Relaxed structures: amorphous SiO2/HfO2 with an oxide layer of 75% Na and 25% B

Each slab has the added oxide between SiO2 below and HfO2 above. Learned potentials melted, quenched and relaxed it. DFT then relaxed only its middle, for up to 12 steps.

A slab (B2Hf24Na6O102Si24), relaxed in r2SCAN:
158
Lattice="10.5 0 0 0 10.5 0 0 0 28" pbc="T T F"
O 6.117 7.909 5.329
O 3.55 8.438 5.267
O 8.722 7.001 5.5
O 0.806 8.001 5.462
O 2.307 5.9 5.708
O 5.354 0.035 5.926
Si 2.321 7.546 5.889
O 6.654 5.325 5.97
Si 4.986 8.916 5.954
Si 7.18 6.887 6.059
O 6.625 2.439 6.331
Si 10.06 7.42 6.366
O 7.717 10.283 6.795
Si 6.469 0.862 6.851
O 0.992 3.598 6.902
Si 6.401 3.985 6.912
Si 1.484 5.181 6.957
O 0.138 6.085 7.127
O 9.618 8.591 7.417
O 4.889 4.062 7.482
O 7.299 7.582 7.545
O 2.421 7.739 7.504
O 4.834 8.659 7.56
Si 8.091 9.01 7.782
O 7.447 4.266 8.111
Si 1.266 2.675 8.237
O 2.571 5.163 8.183
O 0.709 1.144 8.35
O 2.777 10.134 8.347
O 2.889 2.609 8.428
Si 3.432 8.661 8.354
O 6.251 1.048 8.476
Si 3.678 4.028 8.548
O 7.724 9.52 9.243
Si 1.565 0.138 9.349
Na 0.158 5.58 9.337
O 0.654 3.487 9.467
Si 7.399 4.992 9.604
Si 6.908 0.282 9.803
O 8.566 6.086 9.845
O 3.881 8.171 9.778
O 0.672 9.43 9.936
O 4.205 4.05 10.022
O 6.018 5.818 9.997
O 7.894 1.275 10.618
O 7.53 3.824 10.695
O 2.214 0.787 10.761
Si 4.79 5.25 10.879
O 5.884 10.224 10.95
O 9.165 8.515 11.103
O 3.497 6.149 11.228
O 0.196 6.764 11.182
Si 9.001 6.907 11.26
Si 3.49 7.758 11.266
Si 0.388 8.473 11.289
Na 1.558 4.065 11.367
Si 7.677 2.526 11.62
O 2.099 8.345 11.65
O 3.729 2.55 11.907
Si 2.964 1.152 12.138
O 4.775 8.165 12.2
O 5.174 4.671 12.317
Si 5.384 9.672 12.388
O 6.268 2.287 12.456
O 8.244 6.387 12.53
O 4.087 0.107 12.766
O 8.731 2.65 12.82
Si 4.951 3.146 12.831
O 0.254 8.994 12.911
O 2.11 1.353 13.527
O 1.687 4.377 13.533
Na 6.303 6.557 13.549
Na 9.685 0.518 13.672
O 6.36 9.537 13.683
O 1.372 6.651 13.96
Si 1.145 8.259 14.075
B 2.142 5.531 14.161
O 4.382 2.916 14.331
O 2.599 8.89 14.301
O 6.427 4.387 14.379
Na 9.375 6.519 14.461
Hf 7.815 3.038 14.661
O 7.339 1.108 14.85
Hf 2.37 3.123 14.963
O 3.225 5.318 14.998
Hf 3.071 0.038 15.141
Si 6.496 10.299 15.193
O 9.156 4.515 15.315
O 0.17 8.516 15.347
O 9.723 2.267 15.454
O 4.952 0.036 15.649
B 10.099 3.621 15.649
Hf 5.146 4.439 15.923
O 1.792 1.39 15.957
O 0.838 3.799 16.19
O 6.095 6.197 16.366
O 7.258 9.502 16.388
O 3.572 3.199 16.643
O 6.654 3.194 16.648
O 2.465 9.656 16.927
O 1.309 6.655 17.143
Hf 0.26 1.7 17.287
Hf 0.59 8.5 17.304
O 9.933 10.464 17.564
O 9.454 3.031 18.021
O 4.384 5.114 18.077
O 9.382 8.032 18.132
Hf 8.093 9.605 18.22
Hf 5.954 6.477 18.256
O 4.318 7.778 18.321
Hf 7.594 2.907 18.402
Hf 2.717 6.29 18.439
Hf 3.225 2.742 18.544
O 4.223 1.027 18.593
Na 9.68 5.773 18.645
Hf 3.549 9.634 18.577
O 1.618 1.551 18.806
O 7.246 0.998 18.877
O 1.908 4.532 19.001
O 6.977 4.77 18.97
O 6.847 8.183 18.969
O 1.865 8.297 19.019
O 3.015 2.902 20.607
O 8.264 2.9 20.606
O 3.016 6.391 20.606
O 8.264 6.397 20.605
O 3.018 9.892 20.601
O 8.27 9.894 20.605
O 0.485 2.895 20.796
O 5.735 2.897 20.8
O 0.486 6.394 20.797
O 5.736 6.395 20.802
O 0.49 9.895 20.804
O 5.741 9.893 20.794
Hf 1.602 1.146 21.086
Hf 6.853 1.147 21.082
Hf 1.605 4.646 21.088
Hf 6.854 4.646 21.088
Hf 1.605 8.144 21.084
Hf 6.856 8.144 21.087
Hf 4.267 2.895 22.192
Hf 9.516 2.895 22.19
Hf 4.267 6.393 22.193
Hf 9.518 6.394 22.191
Hf 4.27 9.892 22.185
Hf 9.517 9.894 22.193
O 0.161 1.146 22.615
O 2.97 1.147 22.557
O 5.412 1.142 22.607
O 8.218 1.149 22.558
O 0.165 4.643 22.614
O 5.415 4.642 22.617
O 2.971 4.652 22.566
O 8.222 4.652 22.563
O 0.167 8.142 22.613
O 2.974 8.145 22.556
O 5.417 8.146 22.614
O 8.224 8.147 22.563

A slab (B2Hf24Na6O102Si24), relaxed in r2SCAN:
158
Lattice="10.5 0 0 0 10.5 0 0 0 28" pbc="T T F"
O 10.174 3.996 5.185
O 0.719 6.55 5.253
O 10.313 9.225 5.346
O 7.575 3.194 5.487
O 9.475 1.37 5.576
O 2.319 4.42 5.563
O 6.128 1.006 5.663
O 4.923 3.544 5.838
Si 0.816 5 5.817
Si 9.132 2.937 5.893
Si 0.765 8.012 5.956
O 2.261 8.677 6.016
O 4.152 6.164 6.106
Si 10.264 0.127 6.23
Si 6.217 2.586 6.164
O 5.412 8.695 6.239
Si 3.755 4.588 6.336
O 3.888 0.28 6.416
O 1.303 0.606 6.446
Si 5.433 10.312 6.557
Si 2.505 10.096 6.819
Si 4.936 7.294 6.982
O 0.504 5.069 7.415
O 6.242 6.45 7.429
O 9.269 3.171 7.497
O 0.287 7.834 7.501
O 9.679 10.195 7.693
O 6.409 2.52 7.789
O 3.454 4.271 7.9
O 8.171 8.088 7.85
O 6.099 10.469 8.04
Si 9.75 4.507 8.283
O 4.032 7.667 8.286
Si 9.619 8.668 8.25
O 8.523 5.543 8.409
Si 7.463 6.754 8.422
O 2.544 9.824 8.411
Si 6.594 1.3 8.85
O 8.143 1.174 9.218
Si 3.101 8.547 9.252
Si 3.783 4.557 9.427
O 10.489 5.652 9.669
O 9.723 3.36 9.76
O 1.941 7.58 9.798
O 9.985 8.907 9.839
O 7.009 7.062 9.905
O 5.132 4.281 10.057
O 5.796 1.446 10.268
Si 9.038 2.021 10.285
O 2.552 5.099 10.265
Si 1.301 6.173 10.317
O 3.947 9.038 10.581
O 10.019 0.874 10.929
Si 0.158 9.913 10.976
Na 8.912 7.138 11.137
O 1.762 10.253 11.057
Na 6.267 8.748 11.154
Na 6.342 5.514 11.328
O 7.959 2.29 11.508
Si 6.446 1.753 11.746
Si 3.045 9.623 11.838
O 0.893 6.482 11.892
O 10.427 8.951 12.29
O 6.277 0.345 12.608
O 5.695 2.842 12.667
O 7.236 7.428 12.706
O 3.921 0.093 12.764
O 2.485 8.416 12.76
Si 0.981 7.817 12.858
B 5.135 0.237 13.458
O 6.356 5.12 13.567
Na 10.173 5.187 13.587
Si 6.272 3.561 14.045
Si 6.935 6.608 14.022
O 0.522 7.276 14.267
O 7.73 2.854 14.351
O 8.389 6.144 14.701
O 5.242 0.27 14.78
O 10.288 3.482 14.943
Na 7.678 9.614 14.978
O 6.079 7.393 15.138
O 9.489 0.835 15.152
Si 9.096 2.401 15.152
Na 2.652 3.25 15.188
O 5.209 3.41 15.211
O 3.176 7.204 15.754
B 8.314 5.553 15.928
Hf 1.348 7.203 16.126
O 7.205 4.997 16.471
O 1.626 5.151 16.543
O 1.214 9.227 16.607
O 8.848 2.643 16.772
O 9.407 5.642 16.784
Hf 4.972 7.541 16.842
O 9.043 9.122 16.798
Hf 4.917 0.405 16.861
O 0.972 2.034 16.945
O 3.731 2.153 16.883
O 3.801 9.259 16.917
Hf 10.378 0.135 17.008
Hf 0.138 3.881 17.176
O 4.465 5.521 17.181
Hf 5.293 3.693 17.269
O 6.302 9.488 17.254
O 6.308 1.773 17.462
O 6.697 7.148 18.085
O 1.536 7.216 18.214
Hf 7.911 8.87 18.345
Hf 2.785 5.54 18.392
Hf 2.486 9.082 18.43
Hf 2.444 2.013 18.471
Hf 7.9 2.292 18.505
Hf 7.954 5.64 18.451
O 1.283 0.24 18.666
O 8.935 0.411 18.709
O 1.478 3.875 18.703
O 6.706 3.964 18.74
O 3.921 0.4 18.85
O 3.97 3.726 18.899
O 9.294 3.879 18.878
O 3.952 7.419 18.861
O 9.096 7.295 18.969
O 2.78 2.104 20.544
O 8.031 2.106 20.548
O 2.772 5.59 20.547
O 8.022 5.59 20.548
O 2.779 9.093 20.546
O 8.031 9.093 20.547
O 0.055 2.095 20.738
O 5.306 2.099 20.741
O 0.048 5.592 20.743
O 5.298 5.598 20.748
O 0.055 9.09 20.735
O 5.301 9.095 20.742
Hf 4.19 0.348 21.03
Hf 9.441 0.342 21.029
Hf 4.184 3.846 21.034
Hf 9.431 3.842 21.034
Hf 4.185 7.345 21.034
Hf 9.436 7.341 21.031
Hf 1.522 2.095 22.126
Hf 6.773 2.098 22.131
Hf 1.517 5.59 22.13
Hf 6.768 5.595 22.134
Hf 1.521 9.09 22.126
Hf 6.771 9.095 22.128
O 2.813 0.347 22.495
O 8.064 0.347 22.495
O 2.808 3.844 22.504
O 8.058 3.846 22.509
O 2.809 7.343 22.501
O 8.061 7.343 22.499
O 0.374 0.34 22.553
O 5.624 0.346 22.556
O 0.367 3.842 22.56
O 5.617 3.846 22.563
O 0.37 7.343 22.559
O 5.62 7.35 22.564

A slab (B2Hf24Na6O102Si24), relaxed in r2SCAN:
158
Lattice="10.5 0 0 0 10.5 0 0 0 28" pbc="T T F"
O 3.506 0.895 5.011
O 6.03 0.002 5.138
O 8.492 1.073 5.239
O 0.724 1.404 5.161
O 3.828 8.836 5.45
Si 4.524 10.298 5.674
Si 2.151 1.126 5.894
Si 9.848 1.529 6.018
O 1.508 7.546 6.011
Si 7.138 0.727 6.084
O 4.62 3.964 6.123
O 7.426 4.479 6.067
O 1.972 4.996 6.22
O 9.909 5.659 6.301
O 9.697 3.078 6.425
Si 2.565 8.672 6.494
O 1.912 10.171 6.616
O 6.497 2.115 6.654
Si 6.124 3.7 6.726
Si 0.924 6.165 6.685
O 2.488 2.455 6.79
Si 3.104 3.962 6.79
Si 8.919 4.444 6.773
O 4.598 0.019 7.312
O 9.974 0.565 7.332
O 7.571 10.186 7.267
O 3.237 8.404 7.969
Si 8.942 10.105 8.15
O 6.092 4.233 8.27
O 3.309 4.565 8.256
O 0.801 6.593 8.255
O 8.658 4.427 8.392
O 9.435 8.549 8.384
Si 4.135 9.627 8.597
Si 7.29 4.27 9.321
Si 10.42 7.528 9.261
Na 9.859 2.501 9.519
O 5.243 8.882 9.52
O 3.366 0.168 9.601
O 8.661 0.317 9.565
Si 3.251 4.776 9.867
O 7.434 2.893 10.148
O 1.694 4.133 10.089
O 9.412 6.709 10.173
O 1.043 8.11 10.304
O 3.039 6.378 10.356
O 7.33 5.396 10.452
O 5.388 1.492 10.649
O 4.414 4.137 10.661
Si 4.023 0.712 10.994
O 9.74 4.261 11.124
Si 5.566 8.769 11.14
O 7.181 9.144 11.142
Si 8.247 10.31 11.068
O 0.732 1.526 11.179
Si 8.768 5.672 11.245
Si 1.939 7.12 11.269
Si 6.628 2.186 11.381
Si 0.835 4.447 11.414
O 9.648 9.839 11.703
O 3.045 1.728 11.791
B 1.799 2.221 11.798
O 4.577 9.928 11.837
O 7.73 1.091 11.87
O 1.021 5.944 11.929
Na 5.579 5.347 12.037
O 5.45 7.517 12.064
Si 0.262 0.38 12.259
O 1.414 3.359 12.492
O 1.616 10.033 12.454
O 6.33 2.986 12.728
O 2.349 7.877 12.669
O 8.595 5.962 12.751
B 1.587 8.907 13.236
Na 7.641 7.795 13.4
O 10.251 1.062 13.607
Na 9.433 3.413 13.72
Na 4.281 8.163 13.86
O 5.959 4.898 14.213
Si 6.238 3.271 14.37
O 0.917 8.883 14.405
O 8.33 9.333 14.98
O 5.005 2.546 15.097
O 7.682 2.966 15.088
Hf 9.973 10.22 15.178
O 7.38 6.809 15.45
Si 6.074 5.873 15.513
O 4.809 6.889 15.653
O 9.992 1.389 16.449
O 6.067 4.699 16.693
O 2.754 1.321 16.815
Na 1.193 7.83 16.803
Hf 8.058 8.151 16.862
O 9.958 9.215 16.931
O 2.793 3.86 16.965
O 10.044 3.885 16.971
O 3.116 9.024 16.98
O 6.305 9.463 16.988
Hf 4.45 2.519 17.061
Hf 8.283 2.677 17.092
O 6.425 1.943 17.324
Hf 1.163 2.534 17.316
Hf 4.802 8.052 17.4
O 9.217 6.696 17.572
O 6.645 7.095 17.994
O 1.291 6.197 18.221
Hf 6.447 0.232 18.548
O 8.396 1.224 18.541
Hf 10.035 5.248 18.473
O 4.328 6.374 18.471
Hf 2.838 10.36 18.455
O 4.532 1.08 18.572
Hf 2.829 5.077 18.573
Hf 6.202 5.289 18.594
Hf 9.957 10.328 18.61
O 1.064 1.132 18.691
O 8.043 4.115 18.748
O 4.665 3.823 18.922
O 8.157 9.198 18.94
O 1.161 3.74 19.034
O 1.153 9.152 19.064
O 4.656 9.161 19.095
O 2.876 5.034 20.658
O 6.38 5.033 20.654
O 9.891 5.033 20.658
O 2.884 10.282 20.666
O 6.388 10.283 20.668
O 9.889 10.284 20.662
O 2.887 2.506 20.859
O 6.392 2.508 20.856
O 9.89 2.507 20.861
O 2.883 7.758 20.86
O 6.385 7.757 20.851
O 9.884 7.758 20.854
Hf 1.138 3.624 21.147
Hf 4.638 3.623 21.14
Hf 8.141 3.622 21.143
Hf 1.134 8.875 21.147
Hf 8.136 8.875 21.146
Hf 4.635 8.875 21.15
Hf 2.889 1.038 22.25
Hf 6.39 1.04 22.25
Hf 2.881 6.285 22.244
Hf 6.383 6.287 22.239
Hf 9.884 6.289 22.244
Hf 9.89 1.036 22.25
O 1.134 4.995 22.62
O 4.631 4.994 22.609
O 8.134 4.997 22.61
O 1.136 10.244 22.622
O 4.638 10.245 22.623
O 8.143 10.244 22.62
O 1.14 2.187 22.677
O 4.641 2.187 22.669
O 8.139 2.188 22.677
O 1.13 7.437 22.673
O 4.636 7.434 22.672
O 8.131 7.437 22.671

A slab (B2Hf24Na6O102Si24), relaxed in r2SCAN:
158
Lattice="10.5 0 0 0 10.5 0 0 0 28" pbc="T T F"
O 4.682 3.587 5.187
O 3.889 1.062 5.271
O 7.399 4.626 5.299
O 5.248 6.187 5.265
O 4.439 8.883 5.361
O 2.062 2.992 5.624
O 0.279 1.008 5.704
Si 5.783 4.693 5.682
Si 3.622 2.554 5.91
O 9.86 3.636 5.875
O 9.553 6.292 6.033
O 8.658 9.953 5.96
Si 5.192 7.603 6.059
Si 4.602 10.347 6.068
O 6.201 0.14 6.236
Si 0.587 2.57 6.196
Si 8.778 4.847 6.199
O 6.732 8.081 6.336
O 0.325 8.695 6.471
Si 10.162 10.208 6.501
Si 7.301 9.563 6.739
Si 10.303 7.266 7.125
O 5.727 4.439 7.275
O 4.367 7.405 7.43
O 3.867 2.398 7.53
O 4.069 10.345 7.614
O 8.222 4.952 7.746
O 1.017 6.368 7.741
O 0.714 2.523 7.811
O 10.142 0.188 8.055
O 7.586 9.566 8.341
Si 6.739 4.906 8.432
O 9.318 7.638 8.369
Si 4.22 1.172 8.556
Si 10.347 1.604 8.822
Si 4.479 6.776 8.903
O 8.929 2.328 8.989
O 3.165 5.844 9.114
O 5.942 6.1 9.092
O 5.629 1.182 9.253
Si 1.57 6.227 9.263
Na 2.571 3.526 9.406
Si 8.431 8.601 9.355
O 6.848 3.785 9.592
O 3.094 1.361 9.707
O 1.605 9.816 9.948
O 1.188 7.487 10.119
O 4.6 7.906 10.056
O 0.628 1.649 10.245
Si 7.933 2.743 10.191
O 1.03 5.033 10.229
O 7.31 7.944 10.304
O 9.557 9.205 10.35
Si 1.93 0.712 10.63
Si 0.588 8.837 10.76
Si 5.856 1.018 10.918
O 7.452 1.413 10.931
Si 5.86 8.317 11.082
O 5.746 9.928 11.243
O 8.677 3.632 11.325
O 4.986 2.01 11.725
Si 0.643 5.554 11.803
Na 7.628 6.017 11.899
O 9.852 6.439 11.948
O 2.218 0.566 12.201
O 0.778 9.042 12.322
O 0.454 4.067 12.525
O 2.005 6.129 12.536
O 5.907 7.539 12.45
Si 9.494 3.314 12.663
O 9.82 1.745 12.966
Na 3.53 2.071 13.238
Si 1.821 9.948 13.496
Na 9.696 8.06 13.68
O 2.418 8.407 13.936
O 8.945 4.075 13.961
Si 2.15 6.802 14.034
B 10.422 1.3 14.129
O 0.408 0.031 14.219
Na 4.793 8.353 14.31
O 2.946 0.196 14.544
O 2.052 3.713 14.482
O 0.673 6.436 14.737
Hf 0.224 4.369 14.932
O 3.398 6.199 14.921
O 10.492 2.156 15.218
O 4.459 2.429 15.24
Hf 3.535 4.065 15.683
Hf 3.469 0.98 16.334
O 9.597 5.016 16.509
O 5.33 0.129 16.618
O 9.047 7.807 16.615
O 1.814 5.184 16.733
Na 6.985 6.777 16.734
O 5.03 7.955 16.666
O 8.613 0.081 16.796
O 1.877 7.911 16.818
O 1.54 0.296 16.869
O 5.07 5.083 16.878
Hf 10.254 1.285 17.148
Hf 0.17 6.804 17.067
Hf 6.878 1.335 17.178
O 8.494 2.571 17.203
O 2.863 2.824 17.21
Hf 3.554 6.78 17.226
O 5.882 2.981 17.677
B 5.961 4.335 17.668
O 0.193 2.89 18.308
Hf 8.987 4.167 18.262
O 7.064 4.973 18.267
Hf 8.765 9.099 18.261
Hf 5.243 9.241 18.284
Hf 1.855 4.097 18.422
Hf 1.795 9.363 18.35
O 3.521 0.178 18.541
O 7.005 8.257 18.501
O 0.074 8.13 18.619
O 3.523 8.155 18.72
O 10.406 0.135 18.807
O 6.887 0.339 18.811
O 0.077 5.465 18.78
O 3.305 5.481 18.818
O 1.739 4.284 20.446
O 5.238 4.284 20.445
O 8.733 4.286 20.448
O 1.749 9.534 20.442
O 5.25 9.534 20.447
O 8.744 9.536 20.443
O 1.741 1.563 20.636
O 5.243 1.562 20.643
O 8.742 1.566 20.64
O 1.743 6.813 20.64
O 5.245 6.813 20.642
O 8.744 6.813 20.641
Hf 3.492 0.449 20.926
Hf 6.993 0.449 20.929
Hf 10.491 0.451 20.922
Hf 3.492 5.7 20.927
Hf 6.992 5.698 20.93
Hf 10.492 5.7 20.929
Hf 1.739 3.035 22.029
Hf 5.239 3.037 22.031
Hf 8.739 3.036 22.033
Hf 1.746 8.287 22.028
Hf 5.247 8.287 22.032
Hf 8.746 8.287 22.03
O 3.488 4.334 22.403
O 6.982 4.331 22.406
O 10.484 4.331 22.402
O 3.497 9.585 22.403
O 6.998 9.583 22.405
O 10.495 9.582 22.395
O 3.487 1.891 22.452
O 6.99 1.889 22.457
O 10.491 1.888 22.453
O 3.494 7.143 22.452
O 6.996 7.139 22.457
O 10.496 7.14 22.456

A slab (B2Hf24Na6O102Si24), relaxed in r2SCAN:
158
Lattice="10.5 0 0 0 10.5 0 0 0 28" pbc="T T F"
O 6.951 3.549 5.127
O 6.337 0.711 5.197
O 4.456 2.57 5.498
O 8.089 6.135 5.453
O 9.718 8.455 5.51
Si 6.037 2.273 5.638
O 7.079 8.586 5.679
O 1.895 8.942 5.661
O 0.237 0.528 5.804
Si 8.378 7.651 6.045
O 2.039 2.406 6.134
Si 7.242 4.876 6.099
Si 0.393 9.435 6.103
Si 6.135 9.835 6.118
O 3.613 6.975 6.189
O 4.548 9.423 6.168
O 5.799 5.492 6.493
Si 3.227 8.515 6.516
O 9.952 2.892 6.625
Si 0.662 1.818 6.71
Si 3.451 2.865 6.753
O 3.433 4.455 7.035
Si 4.321 5.8 7.059
O 6.229 2.314 7.236
O 8.01 4.345 7.444
O 8.595 7.397 7.632
O 6.647 10.227 7.616
O 0.296 9.447 7.716
Si 8.977 3.139 7.908
O 2.76 8.645 8.09
Si 6.831 1.205 8.237
O 3.767 2.085 8.171
O 0.946 1.65 8.321
O 8.358 1.677 8.339
O 4.397 6.359 8.556
Si 1.286 8.733 8.778
O 0.512 7.299 8.954
Si 9.359 7.341 9.059
O 9.855 3.469 9.244
O 5.219 3.981 9.428
Si 4.663 2.437 9.527
O 5.966 1.436 9.571
Si 0.629 2.509 9.647
O 8.679 8.635 9.763
Si 4.822 5.495 9.882
O 1.85 3.528 9.982
O 9.142 6.121 10.138
O 1.243 9.56 10.141
O 5.952 6.387 10.608
O 0.358 1.499 10.873
O 1.193 5.928 10.864
O 3.982 2.151 10.969
O 3.646 5.277 10.97
Si 2.162 4.681 11.073
Si 8.315 9.03 11.281
Si 10.173 5.984 11.396
Si 0.6 10.419 11.391
O 6.991 9.994 11.468
O 9.525 9.994 11.697
O 7.781 7.686 12.044
Si 6.321 7.002 12.067
B 5.796 9.71 12.105
Na 8.168 1.6 12.28
O 9.988 4.614 12.274
O 10.14 7.25 12.393
O 5.383 8.38 12.375
O 5.042 0.258 12.513
Si 4.563 1.882 12.502
O 1.839 4.145 12.583
O 1.517 10.292 12.638
O 5.85 2.951 12.673
B 0.544 4.208 13.091
O 6.253 5.778 13.115
Na 2.955 8.957 13.549
O 3.579 2.028 13.708
Na 1.432 1.602 13.828
Si 6.169 4.206 13.788
Si 10.175 7.621 13.983
O 9.528 1.384 14.088
O 7.668 3.756 14.285
O 9.596 9.082 14.32
O 0.388 3.825 14.357
O 1.257 7.427 14.369
O 5.023 4.328 14.866
Na 2.788 3.942 14.998
O 9.367 6.614 14.986
Hf 9.239 2.956 15.197
Na 4.904 2.061 15.525
Na 5.165 6.624 15.514
Hf 9.784 10.498 15.731
O 0.714 1.424 16.044
O 8.4 1.387 16.264
Hf 1.43 7.202 16.34
O 3.249 7.972 16.288
O 6.636 8.21 16.32
Hf 8.264 7.033 16.634
O 0.732 9.144 16.631
O 1.564 5.245 16.682
O 7.032 5.494 16.699
O 3.237 1.755 17.278
O 6.248 1.938 17.348
O 8.742 9.023 17.347
O 9.742 3.464 17.355
O 10.117 6.802 17.732
Hf 1.348 1.637 17.929
Hf 8.109 1.916 18.151
Hf 0.398 4.882 18.194
Hf 3.504 8.613 18.158
Hf 6.584 8.93 18.174
O 4.855 10.096 18.219
O 10.013 0.565 18.258
Hf 5.993 5.31 18.376
O 4.919 7.243 18.371
Hf 4.752 1.908 18.517
O 4.655 3.891 18.488
Hf 10.495 9.07 18.468
O 1.876 7.489 18.676
O 1.684 3.489 18.826
O 7.443 7.109 18.801
O 1.996 10.339 18.796
O 7.41 0.164 18.914
O 7.429 3.721 18.898
O 0.738 1.863 20.445
O 0.738 5.364 20.446
O 0.738 8.862 20.447
O 5.986 1.863 20.452
O 5.987 5.363 20.452
O 5.988 8.862 20.451
O 3.265 1.858 20.647
O 8.513 1.858 20.647
O 3.265 5.358 20.645
O 8.514 5.359 20.646
O 3.266 8.858 20.643
O 8.515 8.857 20.647
Hf 2.153 0.108 20.931
Hf 7.402 0.107 20.936
Hf 2.152 3.608 20.93
Hf 7.401 3.608 20.936
Hf 2.152 7.108 20.929
Hf 7.402 7.108 20.936
Hf 4.738 1.857 22.036
Hf 9.99 1.858 22.031
Hf 4.737 5.357 22.036
Hf 9.989 5.358 22.032
Hf 4.737 8.857 22.035
Hf 9.99 8.856 22.033
O 0.785 0.112 22.403
O 6.033 0.11 22.408
O 0.785 3.609 22.402
O 6.034 3.61 22.41
O 0.785 7.111 22.404
O 6.033 7.111 22.41
O 3.593 0.108 22.458
O 8.845 0.108 22.459
O 3.592 3.609 22.458
O 8.845 3.608 22.458
O 3.592 7.108 22.457
O 8.844 7.107 22.46

A slab (B2Hf24Na6O102Si24), relaxed in r2SCAN:
158
Lattice="10.5 0 0 0 10.5 0 0 0 28" pbc="T T F"
O 7.549 8.555 5.106
O 10.416 8.448 5.243
O 9.002 6.321 5.287
O 5.518 10.246 5.45
O 6.22 2.295 5.638
Si 8.935 7.883 5.647
O 3.552 1.296 5.748
O 8.865 1.651 5.831
O 2.024 6.709 5.9
O 2.268 9.375 5.859
O 0.997 1.225 5.976
O 0.493 4.634 6.046
Si 5.123 1.172 6.128
O 8.237 4.099 6.097
Si 1.264 8.144 6.146
Si 6.49 9.203 6.185
Si 7.66 2.62 6.35
Si 9.44 5.14 6.316
Si 2.34 0.419 6.382
Si 10.136 1.412 6.801
Si 1.809 5.321 6.766
O 5.609 8.139 7.04
O 3.163 4.462 7.068
O 7.305 10.165 7.233
O 8.773 8.165 7.256
O 9.89 0.076 7.679
O 0.75 8.021 7.696
O 5.156 1.197 7.766
O 10.246 2.674 7.829
O 9.471 5.821 7.793
O 2.434 0.303 7.992
O 7.465 2.416 7.954
Si 8.641 9.618 7.958
O 1.423 5.681 8.319
O 5.323 3.706 8.466
Si 4.047 4.688 8.46
O 4.529 6.225 8.472
Si 0.167 6.698 8.492
Si 5.025 7.752 8.516
Si 6.013 2.256 8.663
O 3.753 8.69 8.933
Si 2.898 10.004 9.305
O 8.611 9.293 9.495
Si 10.033 2.61 9.555
O 6.211 8.014 9.641
O 3.196 4.146 9.748
O 1.11 2.362 9.958
O 10.305 7.044 9.981
O 8.886 1.547 10.136
O 1.555 9.642 10.134
O 6.24 1.869 10.168
O 3.839 0.409 10.277
Si 7.432 8.748 10.441
O 9.688 3.952 10.473
Si 2.204 3.309 10.706
Si 7.493 1.22 10.983
O 6.968 10.146 11.117
O 8.215 7.712 11.42
Si 9.822 7.358 11.48
O 1.451 4.384 11.672
Si 1.147 9.782 11.699
Si 3.603 0.831 11.824
O 3.02 2.361 11.764
Si 10.323 4.407 11.948
O 0.158 0.48 12.072
O 0.463 8.345 12.109
O 9.893 5.958 12.31
O 7.337 1.926 12.415
O 2.577 10.199 12.448
O 4.884 0.838 12.806
O 8.826 9.802 13.026
B 9.698 0.273 13.113
O 10 3.589 13.273
Si 6.042 1.927 13.449
Na 3.184 4.151 13.586
Na 6.816 9.294 13.586
O 5.344 3.295 13.77
O 9.846 1.03 14.242
O 3.538 6.302 14.275
O 6.555 1.044 14.72
Na 9.581 6.032 14.728
B 2.681 7.085 14.715
Na 3.894 0.446 15.062
Hf 0.068 2.674 15.058
O 1.816 7.901 15.196
Na 9.207 9.417 15.158
O 1.147 4.486 15.294
O 7.565 7.777 15.252
Na 5.631 4.804 15.417
O 1.711 1.473 15.472
O 8.833 2.678 16.257
Hf 7.244 1.475 16.566
O 5.236 9.77 16.693
Hf 6.662 8.247 16.843
O 5.803 2.784 16.871
O 10.461 6.46 16.908
O 5.496 6.561 16.863
O 0.049 9.86 16.945
O 7.86 10.053 16.898
Hf 1.479 4.85 17.202
Hf 1.215 8.139 17.246
O 0.629 2.907 17.276
Hf 1.498 0.93 17.359
O 3.361 4.334 17.656
O 2.545 9.584 17.68
O 2.502 6.693 17.788
O 3.247 1.444 18.119
O 8.332 4.669 18.276
O 8.118 7.992 18.337
Hf 4.646 2.925 18.436
Hf 9.425 3.015 18.449
Hf 4.401 6.259 18.418
Hf 4.375 10.064 18.447
O 8.249 1.386 18.499
Hf 9.175 9.983 18.476
Hf 9.277 6.349 18.574
O 5.204 8.187 18.941
O 0.212 1.036 18.98
O 5.578 1.106 19.016
O 0.326 4.767 18.978
O 0.163 8.173 18.987
O 5.489 4.686 19.07
O 4.272 2.921 20.636
O 9.524 2.924 20.626
O 4.273 6.418 20.636
O 9.525 6.417 20.626
O 4.277 9.918 20.634
O 9.528 9.916 20.626
O 1.552 2.913 20.828
O 6.799 2.917 20.831
O 1.552 6.412 20.83
O 6.801 6.415 20.832
O 1.554 9.913 20.825
O 6.802 9.915 20.827
Hf 0.442 1.162 21.11
Hf 5.689 1.165 21.12
Hf 0.438 4.663 21.113
Hf 5.687 4.667 21.121
Hf 0.442 8.162 21.111
Hf 5.69 8.166 21.119
Hf 3.022 2.912 22.22
Hf 8.277 2.916 22.214
Hf 3.024 6.412 22.22
Hf 8.278 6.414 22.215
Hf 3.024 9.912 22.217
Hf 8.278 9.914 22.212
O 1.877 1.161 22.641
O 4.32 1.166 22.591
O 7.132 1.165 22.641
O 9.572 1.168 22.58
O 1.877 4.66 22.643
O 4.317 4.667 22.594
O 7.13 4.665 22.644
O 9.57 4.668 22.587
O 1.877 8.164 22.642
O 4.319 8.165 22.591
O 7.131 8.167 22.642
O 9.572 8.164 22.582
